Relaxed structures: F-43m BeSe(110) on F-43m InP(110)

4 cells of BeSe(110) on 3 of InP(110), with [1-10] along [1-1-2]; the film is strained by −1.1% and −1.1% in the plane and +0.7% along its normal. The learned potential PET-MAD placed the film on the substrate, for up to three pairs of terminations. DFT then relaxed up to 6 Å on each side of the interface, with the rest of the substrate held and the rest of the film rigid, and the same atoms of each slab alone.

The interface (40 Be, 33 In, 33 P and 40 Se atoms), relaxed in r2SCAN+rVV10:
146
Lattice="4.162 5.886 0 -8.3241 5.886 0 0 0 53.76" pbc="T T F"
P -2.083 4.235 7.009
P 2.079 4.235 7.009
P -2.083 10.121 7.009
In -4.165 5.468 7.67
In -0.003 5.468 7.67
In -4.165 11.354 7.67
In -2.078 2.93 9.23
In -6.24 8.816 9.23
In -2.078 8.816 9.23
P 0.002 1.466 9.33
P -4.16 7.352 9.33
P 0.002 7.352 9.33
P -2.08 4.383 11.363
P 2.082 4.383 11.363
In -4.16 5.865 11.423
In 0.002 5.865 11.423
P -2.08 10.269 11.363
In -4.16 11.752 11.423
P 0 1.472 13.47
In -2.081 2.943 13.47
In 2.081 2.943 13.47
P -4.162 7.357 13.47
P 0 7.357 13.47
In -2.081 8.829 13.47
In 0 0 15.551
P -6.243 4.414 15.551
P -2.081 4.415 15.551
P 2.081 4.415 15.551
In -4.162 5.886 15.551
In 0 5.886 15.551
P 0 1.472 17.632
In -2.081 2.943 17.632
In 2.081 2.943 17.632
P -4.162 7.357 17.632
P 0 7.357 17.632
In -2.081 8.829 17.632
In 0 0 19.713
P -6.243 4.414 19.713
P -2.081 4.415 19.713
P 2.081 4.415 19.713
In -4.162 5.886 19.713
In 0 5.886 19.713
P 0 1.472 21.794
In -2.081 2.943 21.794
In 2.081 2.943 21.794
P -4.162 7.357 21.794
P 0 7.357 21.794
In -2.081 8.829 21.794
P -6.212 4.46 23.841
In -0.033 5.828 23.808
P 2.058 4.415 23.852
In -4.136 5.923 23.903
In -4.163 11.752 23.858
P -2.096 4.351 23.958
P -0.042 7.346 25.831
P -4.159 7.557 25.844
In 1.976 2.951 25.925
In -2.001 8.934 25.947
P 0.034 1.312 26.038
In -2.05 2.748 26.001
P -2.251 4.512 27.846
In -0.115 5.861 27.832
In -3.992 11.271 27.899
P 1.892 4.412 28.023
P -5.84 4.407 28.058
In -4.157 6.469 28.126
Be -0.894 9.422 29.906
Be 1.686 3.571 30.039
Se -2.825 4.2 30.09
Se -6.891 7.244 30.078
Se -0.764 7.2 30.093
Be -2.884 6.487 30.202
Se -4.603 10.098 30.461
Be -0.331 0.42 30.8
Be -1.619 3.53 31.932
Se 0.428 4.28 31.86
Be 0.305 6.474 31.933
Se -1.758 1.348 32.044
Se -5.762 4.257 31.973
Be -5.876 6.48 31.96
Se -3.782 7.184 32.072
Be -3.641 9.376 32.202
Be -4.768 3.534 33.813
Be 1.411 3.545 33.778
Se -2.676 4.25 33.795
Be -2.727 6.452 33.85
Se -6.9 7.208 33.815
Se -0.644 7.201 33.819
Be -0.658 0.589 33.864
Se -4.812 10.151 33.898
Se -1.677 1.317 35.661
Be -1.687 3.53 35.661
Se -5.839 4.26 35.661
Se 0.404 4.26 35.661
Be -5.849 6.473 35.661
Be 0.394 6.473 35.661
Se -3.758 7.203 35.661
Be -3.768 9.416 35.661
Be -0.646 0.587 37.497
Be -4.808 3.53 37.497
Be 1.435 3.53 37.497
Se -2.718 4.26 37.496
Be -2.727 6.473 37.497
Se -6.88 7.203 37.496
Se -0.637 7.203 37.496
Se -4.799 10.146 37.496
Se -1.677 1.317 39.332
Be -1.687 3.53 39.333
Se -5.839 4.26 39.332
Se 0.404 4.26 39.332
Be -5.849 6.473 39.333
Be 0.394 6.473 39.333
Se -3.758 7.203 39.332
Be -3.768 9.416 39.333
Be -0.646 0.587 41.168
Be -4.808 3.53 41.168
Be 1.435 3.53 41.168
Se -2.718 4.26 41.167
Be -2.727 6.473 41.168
Se -6.88 7.203 41.167
Se -0.637 7.203 41.167
Se -4.799 10.146 41.167
Se -1.671 1.313 43.002
Be -1.681 3.527 42.977
Se -5.833 4.256 43.002
Se 0.41 4.256 43.002
Be -5.843 6.47 42.977
Be 0.4 6.47 42.977
Se -3.752 7.199 43.002
Be -3.762 9.413 42.977
Se -2.72 4.264 44.812
Se -6.882 7.207 44.812
Se -0.639 7.207 44.812
Se -4.801 10.15 44.812
Be -0.653 0.596 44.884
Be -4.816 3.539 44.884
Be 1.427 3.539 44.884
Be -2.734 6.482 44.884
Be -1.381 3.318 46.224
Be -5.543 6.261 46.224
Be 0.7 6.261 46.224
Be -3.462 9.204 46.224
Se -1.602 1.267 46.781
Se -5.764 4.21 46.781
Se 0.479 4.21 46.781
Se -3.683 7.153 46.781

The strained slab of F-43m BeSe(110) alone (40 Be and 40 Se atoms), relaxed in r2SCAN+rVV10:
80
Lattice="4.162 5.886 0 -8.3241 5.886 0 0 0 30.24" pbc="T T F"
Se -2.648 4.211 6.741
Se -6.81 7.154 6.741
Se -0.567 7.154 6.741
Se -4.729 10.097 6.741
Be -0.357 0.384 7.294
Be -4.519 3.327 7.294
Be 1.724 3.327 7.294
Be -2.438 6.27 7.294
Be -1.694 3.536 8.639
Be -5.856 6.48 8.639
Be 0.387 6.479 8.639
Be -3.775 9.422 8.639
Se -1.68 1.319 8.718
Se -5.842 4.262 8.718
Se 0.401 4.262 8.718
Se -3.761 7.205 8.718
Se -2.709 4.254 10.526
Se -6.871 7.197 10.526
Se -0.627 7.197 10.526
Se -4.789 10.14 10.526
Be -0.641 0.585 10.556
Be -4.803 3.528 10.556
Be 1.44 3.528 10.556
Be -2.722 6.471 10.556
Se -1.679 1.319 12.367
Be -1.688 3.531 12.368
Se -5.841 4.262 12.367
Se 0.402 4.262 12.367
Be -5.85 6.474 12.368
Be 0.393 6.474 12.368
Se -3.76 7.205 12.367
Be -3.769 9.418 12.368
Be -0.647 0.589 14.204
Be -4.809 3.531 14.204
Be 1.434 3.532 14.204
Se -2.719 4.262 14.203
Be -2.728 6.474 14.204
Se -6.881 7.205 14.203
Se -0.638 7.205 14.203
Se -4.8 10.148 14.203
Se -1.679 1.319 16.038
Be -1.688 3.531 16.039
Se -5.841 4.262 16.038
Se 0.402 4.262 16.038
Be -5.85 6.474 16.039
Be 0.393 6.474 16.039
Se -3.76 7.205 16.038
Be -3.769 9.418 16.039
Be -0.647 0.589 17.875
Be -4.809 3.531 17.875
Be 1.434 3.532 17.875
Se -2.719 4.262 17.874
Be -2.728 6.474 17.875
Se -6.881 7.205 17.874
Se -0.638 7.205 17.874
Se -4.8 10.148 17.874
Se -1.672 1.315 19.708
Be -1.682 3.529 19.683
Se -5.834 4.258 19.708
Se 0.409 4.258 19.708
Be -5.844 6.472 19.683
Be 0.399 6.472 19.683
Se -3.753 7.2 19.708
Be -3.763 9.415 19.683
Se -2.721 4.266 21.519
Se -6.883 7.209 21.519
Se -0.64 7.209 21.519
Se -4.802 10.152 21.519
Be -0.655 0.598 21.59
Be -4.817 3.541 21.59
Be 1.426 3.541 21.59
Be -2.736 6.484 21.59
Be -1.382 3.32 22.93
Be -5.544 6.263 22.93
Be 0.699 6.263 22.93
Be -3.463 9.206 22.93
Se -1.603 1.269 23.488
Se -5.765 4.212 23.488
Se 0.478 4.212 23.488
Se -3.684 7.155 23.488
